Relaxed point defects in Ca2MgO3 (P-3m1)

Each is one defect in a periodic cell, named by the atoms that it adds and removes. Nearby atoms may have rearranged, and its site needn't be the most stable one. Unless it was free, the lattice is the bulk crystal's, which may come from another functional.

Ge in place of one O atom (Ca18GeMg9O26, charge -2), relaxed in r2SCAN:
54
Lattice="-9.7709 0 0 -4.8854 -8.4618 0 -4.8854 2.8206 7.999" pbc="T T T"
Mg -9.767 -5.632 0.037
Mg -11.39 -2.822 0.036
Mg -8.151 -2.829 0.038
O -13.067 -7.499 1.167
O -6.467 -7.495 1.166
O -4.885 -4.751 1.166
O -11.392 -4.695 1.18
O -8.148 -4.698 1.179
O -9.767 -1.888 1.18
O -9.768 -7.248 1.313
O -6.744 -2.024 1.31
O -3.015 -2.007 1.316
Ca -4.883 -0.938 2.236
Ca -14.653 -6.581 2.631
Ca -11.395 -6.559 2.605
Ca -8.14 -6.561 2.605
Ca -13.009 -3.766 2.602
Ca -9.77 -3.761 2.579
Ca -6.529 -3.773 2.608
Ca -8.154 -0.954 2.603
Ca -11.377 -0.948 2.606
O -4.884 -2.78 3.919
O -6.477 -0.019 3.921
O -3.289 -0.019 3.919
O -12.997 -5.622 3.962
O -9.767 -5.615 4.031
O -6.538 -5.627 3.963
O -11.374 -2.833 4.03
O -8.161 -2.834 4.03
O -9.765 -0.032 3.963
Ca -11.4 -4.704 5.411
Ca -8.133 -4.704 5.411
Ca -14.65 -4.602 5.375
Ca -13.047 -1.867 5.365
Ca -9.767 -1.877 5.41
Ca -6.487 -1.866 5.365
Ca -11.481 0.889 5.376
Ca -8.059 0.892 5.367
Ca -4.882 0.913 5.364
O -9.768 -3.761 6.83
O -16.354 -3.642 6.829
O -12.952 -3.643 6.827
O -11.465 -1.063 6.827
O -8.076 -1.064 6.829
O -14.653 -0.938 6.822
O -13.161 1.887 6.829
O -6.371 1.886 6.832
Ge -9.765 1.878 7.055
Mg -16.576 -5.47 7.937
Mg -12.725 -5.478 7.943
Mg -9.786 -0.343 7.939
Mg -17.877 -2.799 7.977
Mg -11.431 -2.805 7.977
Mg -14.651 2.783 7.977

Ge in place of one O atom (Ca18GeMg9O26, atomic moments summing to 1.3 μB), loosely relaxed in r2SCAN:
54
Lattice="-9.7709 0 0 -4.8854 -8.4618 0 -4.8854 2.8206 7.999" pbc="T T T"
Mg -7.794 -8.34 0.012
Mg -9.771 -5.639 0.016
Mg -4.837 -3.175 0.015
Mg -11.38 -2.83 0.029
Mg -8.151 -2.823 0.015
O -13.085 -7.491 1.189
O -6.459 -7.508 1.189
O -9.748 -7.392 1.223
O -4.874 -4.754 1.188
O -11.393 -4.705 1.177
O -8.134 -4.703 1.164
O -6.615 -1.961 1.219
O -9.763 -1.889 1.178
O -3.114 -1.96 1.265
Ca -4.882 -0.939 2.423
Ca -14.654 -6.585 2.623
Ca -11.389 -6.567 2.586
Ca -8.14 -6.56 2.586
Ca -12.995 -3.774 2.61
Ca -9.765 -3.765 2.571
Ca -6.531 -3.769 2.588
Ca -11.366 -0.962 2.615
Ca -8.152 -0.956 2.591
O -6.493 -0.011 3.949
O -13.02 -5.641 4.01
O -9.771 -5.636 3.997
O -6.524 -5.633 3.989
O -11.384 -2.83 4.02
O -8.146 -2.822 3.999
O -4.881 -2.786 3.954
O -9.764 -0.004 4.019
O -3.28 -0.017 3.955
Ca -14.671 -4.582 5.324
Ca -11.505 0.901 5.333
Ca -11.387 -4.702 5.399
Ca -8.158 -4.692 5.383
Ca -13.031 -1.877 5.4
Ca -9.765 -1.89 5.399
Ca -6.503 -1.868 5.391
Ca -8.047 0.891 5.354
Ca -4.89 0.927 5.388
O -9.776 -3.756 6.835
O -16.369 -3.658 6.83
O -12.976 -3.723 6.834
O -11.4 -0.994 6.835
O -8.118 -1.006 6.84
O -14.65 -0.944 6.824
O -13.161 1.901 6.834
O -6.428 1.891 6.844
Ge -9.832 1.937 7.085
Mg -16.676 -5.437 7.945
Mg -11.407 -2.818 7.985
Mg -8.13 -2.8 7.985
Mg -4.897 2.802 7.987

Ge in place of one O atom (Ca18GeMg9O26, charge +2), relaxed in r2SCAN:
54
Lattice="-9.7709 0 0 -4.8854 -8.4618 0 -4.8854 2.8206 7.999" pbc="T T T"
Mg -11.377 -2.832 0.013
Mg -4.746 -3.126 0.067
Mg -2.92 0.019 0.073
O -9.569 -7.766 1.098
O -11.36 -4.753 1.138
O -8.119 -4.714 1.132
O -9.7 -1.89 1.135
O -6.195 -1.934 1.1
O -13.139 -7.456 1.22
O -6.447 -7.534 1.185
O -4.841 -4.752 1.186
O -3.084 -1.972 1.266
Ca -11.389 -6.629 2.526
Ca -9.767 -3.763 2.521
Ca -8.092 -0.924 2.525
Ca -14.655 -6.581 2.64
Ca -8.11 -6.601 2.555
Ca -12.96 -3.814 2.641
Ca -6.48 -3.777 2.557
Ca -11.314 -0.97 2.644
Ca -4.743 -1.02 2.69
O -9.79 -5.675 3.892
O -8.123 -2.784 3.892
O -6.492 -0.011 3.932
O -6.523 -5.635 4.015
O -14.627 -2.862 4.031
O -11.354 -2.846 4.025
O -12.974 -0.002 4.03
O -13.026 -5.674 4.053
O -9.74 0.018 4.054
Ca -8.241 -4.643 5.185
Ca -11.39 -4.718 5.394
Ca -14.688 -4.646 5.409
Ca -12.98 -1.906 5.431
Ca -9.751 -1.879 5.392
Ca -6.52 -1.847 5.359
Ca -11.465 0.944 5.411
Ca -8.085 0.908 5.394
Ca -4.915 0.93 5.359
O -9.737 -3.777 6.819
O -16.417 -3.581 6.758
O -14.641 -0.948 6.801
O -8.131 -0.929 6.845
O -13.25 1.919 6.751
O -6.516 1.864 6.844
O -13.019 -3.796 6.85
O -11.364 -0.926 6.851
Mg -17.151 -5.138 7.64
Ge -10.257 2.162 7.84
Mg -14.648 -2.734 7.924
Mg -13.103 -0.063 7.928
Mg -11.363 -2.846 7.991
Mg -8.156 -2.672 7.992
Mg -5.018 2.76 7.99

Ge in place of one O atom (Ca18GeMg9O26, charge +4), relaxed in r2SCAN:
54
Lattice="-9.7709 0 0 -4.8854 -8.4618 0 -4.8854 2.8206 7.999" pbc="T T T"
Mg -4.885 -8.448 0
Mg -6.499 -5.649 -0.001
Mg -3.27 -5.644 0
Ge -4.893 -0.934 0.113
O -9.771 -7.777 1.045
O -6.288 -1.76 1.043
O -3.481 -1.746 1.028
O -11.406 -4.704 1.117
O -8.135 -4.706 1.117
O -9.77 -1.872 1.117
O -13.103 -7.478 1.207
O -6.435 -7.479 1.206
O -4.882 -4.789 1.206
Ca -9.77 -3.76 2.517
Ca -14.656 -6.581 2.649
Ca -11.421 -6.568 2.585
Ca -8.12 -6.567 2.583
Ca -13.026 -3.788 2.588
Ca -6.515 -3.787 2.585
Ca -11.374 -0.927 2.588
Ca -8.164 -0.926 2.585
Ca -4.886 -0.94 2.872
O -9.77 -5.662 3.92
O -11.417 -2.809 3.921
O -8.123 -2.808 3.92
O -16.282 -5.642 4.033
O -13.028 -5.641 4.033
O -14.654 -2.849 4.014
O -13.001 0.013 4.013
O -9.77 0.002 4.033
O -6.537 0.014 4.016
Ca -11.356 -4.677 5.31
Ca -8.184 -4.676 5.306
Ca -9.769 -1.928 5.312
Ca -14.656 -4.638 5.37
Ca -12.991 -1.901 5.414
Ca -6.549 -1.9 5.415
Ca -11.453 0.909 5.369
Ca -8.087 0.91 5.372
Ca -4.884 0.982 5.415
O -16.312 -3.763 6.827
O -12.998 -3.768 6.832
O -9.768 -3.762 6.817
O -11.379 -0.961 6.832
O -8.16 -0.961 6.829
O -14.654 -0.94 6.785
O -13.035 1.906 6.828
O -6.501 1.907 6.827
Mg -16.809 -5.336 7.899
Mg -12.507 -5.348 7.908
Mg -14.655 -2.723 7.923
Mg -9.768 -0.592 7.911
Mg -16.201 -0.047 7.922
Mg -13.107 -0.048 7.923

Ge in place of one O atom (Ca18GeMg9O26, charge -1, atomic moments summing to 0.6 μB), loosely relaxed in r2SCAN:
54
Lattice="-9.7709 0 0 -4.8854 -8.4618 0 -4.8854 2.8206 7.999" pbc="T T T"
Mg -9.759 -5.635 0.02
Mg -11.387 -2.827 0.015
Mg -8.143 -2.826 0.023
O -13.06 -7.5 1.16
O -6.461 -7.497 1.161
O -4.879 -4.753 1.162
O -11.387 -4.698 1.176
O -8.137 -4.705 1.174
O -9.762 -1.888 1.176
O -9.758 -7.333 1.268
O -6.667 -1.987 1.27
O -3.092 -1.962 1.26
Ca -4.878 -0.94 2.365
Ca -14.645 -6.584 2.612
Ca -11.388 -6.566 2.593
Ca -8.133 -6.567 2.596
Ca -13.003 -3.766 2.586
Ca -9.761 -3.764 2.569
Ca -6.522 -3.775 2.597
Ca -11.375 -0.95 2.591
Ca -8.144 -0.954 2.591
O -4.875 -2.791 3.934
O -6.472 -0.021 3.931
O -3.275 -0.021 3.936
O -13.008 -5.632 3.976
O -9.761 -5.627 4.006
O -6.512 -5.641 3.986
O -11.376 -2.83 4.002
O -8.147 -2.831 4.007
O -9.762 -0.015 3.978
Ca -8.037 0.883 5.348
Ca -11.386 -4.702 5.388
Ca -8.134 -4.703 5.39
Ca -14.642 -4.6 5.362
Ca -13.032 -1.876 5.376
Ca -9.761 -1.887 5.388
Ca -6.484 -1.873 5.375
Ca -11.478 0.883 5.36
Ca -4.875 0.917 5.373
O -9.759 -3.763 6.818
O -16.349 -3.659 6.824
O -12.947 -3.661 6.821
O -11.445 -1.057 6.821
O -8.078 -1.057 6.822
O -14.644 -0.941 6.817
O -13.144 1.889 6.825
O -6.377 1.888 6.823
Ge -9.76 1.879 7.025
Mg -16.588 -5.46 7.932
Mg -12.7 -5.465 7.934
Mg -9.777 -0.37 7.93
Mg -11.414 -2.812 7.967
Mg -8.11 -2.805 7.969
Mg -14.647 2.79 7.969

Ge in place of one O atom (Ca18GeMg9O26, charge +1, atomic moments summing to 0.6 μB), loosely relaxed in r2SCAN:
54
Lattice="-9.7709 0 0 -4.8854 -8.4618 0 -4.8854 2.8206 7.999" pbc="T T T"
Mg -11.381 -2.821 0.034
Mg -8.146 -2.825 0.024
Mg -4.859 -3.129 0.068
O -9.668 -7.749 0.904
O -13.099 -7.49 1.204
O -6.435 -7.505 1.198
O -11.366 -4.76 1.162
O -8.158 -4.758 1.157
O -4.873 -4.751 1.193
O -9.757 -1.883 1.174
O -6.592 -2.005 1.255
O -3.105 -1.98 1.29
Ca -4.868 -1.015 2.518
Ca -14.651 -6.583 2.638
Ca -11.401 -6.609 2.567
Ca -8.139 -6.612 2.56
Ca -12.98 -3.799 2.617
Ca -9.768 -3.766 2.553
Ca -6.54 -3.8 2.601
Ca -11.355 -0.96 2.636
Ca -8.148 -0.957 2.599
O -9.773 -5.674 3.924
O -13.004 -5.662 4.013
O -6.542 -5.66 4
O -11.37 -2.829 4.014
O -8.156 -2.816 3.987
O -4.879 -2.8 3.975
O -6.508 0.002 3.957
O -3.258 0.003 3.975
O -9.765 0.037 4.086
Ca -8.197 -4.671 5.327
Ca -14.664 -4.582 5.314
Ca -11.37 -4.692 5.371
Ca -13.006 -1.864 5.4
Ca -9.765 -1.878 5.408
Ca -6.525 -1.854 5.39
Ca -11.487 0.941 5.403
Ca -8.065 0.931 5.416
Ca -4.896 0.917 5.378
O -12.953 -3.707 6.813
O -9.776 -3.748 6.835
O -16.395 -3.648 6.81
O -14.647 -0.947 6.822
O -13.195 1.921 6.806
O -6.421 1.897 6.835
O -11.38 -0.941 6.855
O -8.144 -0.948 6.861
Ge -9.863 2.14 7.363
Mg -16.843 -5.369 7.84
Mg -14.636 -2.759 7.935
Mg -12.587 -5.493 7.975
Mg -11.378 -2.807 7.982
Mg -8.153 -2.759 7.983
Mg -4.915 2.792 7.993

Ge in place of one O atom (Ca18GeMg9O26, charge +3, atomic moments summing to 0.6 μB), relaxed in r2SCAN:
54
Lattice="-9.7709 0 0 -4.8854 -8.4618 0 -4.8854 2.8206 7.999" pbc="T T T"
Mg -6.472 -5.667 0.009
Mg -3.271 -5.499 0.007
Mg -4.788 -3.195 0.046
Mg -0.125 -0.056 0.006
Mg -7.765 -8.366 0.05
O -9.614 -7.776 1.099
O -11.382 -4.733 1.131
O -8.125 -4.71 1.131
O -9.73 -1.878 1.131
O -6.212 -1.887 1.097
O -13.116 -7.469 1.244
O -6.44 -7.516 1.196
O -4.852 -4.763 1.197
O -3.204 -1.901 1.17
Ca -9.771 -3.759 2.518
Ca -14.652 -6.582 2.647
Ca -11.399 -6.606 2.552
Ca -8.109 -6.59 2.569
Ca -12.976 -3.793 2.625
Ca -6.489 -3.782 2.569
Ca -11.341 -0.965 2.627
Ca -8.118 -0.925 2.552
Ca -4.772 -1.003 2.757
O -9.781 -5.672 3.902
O -8.119 -2.793 3.902
O -16.283 -5.64 4.027
O -14.63 -2.858 4.031
O -11.371 -2.835 4.002
O -12.98 -0.001 4.031
O -6.499 -0.007 3.96
O -13.022 -5.662 4.052
O -9.748 0.01 4.053
Ca -8.223 -4.652 5.188
Ca -11.374 -4.708 5.379
Ca -14.664 -4.634 5.385
Ca -12.974 -1.91 5.443
Ca -9.751 -1.896 5.378
Ca -6.524 -1.86 5.379
Ca -11.459 0.917 5.385
Ca -8.075 0.904 5.372
Ca -4.905 0.942 5.379
O -9.695 -3.801 6.834
O -16.348 -3.644 6.779
O -14.645 -0.944 6.799
O -8.147 -0.933 6.84
O -13.158 1.882 6.779
O -6.517 1.882 6.839
O -13.006 -3.81 6.864
O -11.345 -0.932 6.863
Mg -17.151 -5.138 7.666
Mg -14.648 -2.713 7.924
Mg -13.117 -0.061 7.924
Ge -10.205 2.134 7.944
Mg -16.279 -0.001 7.994
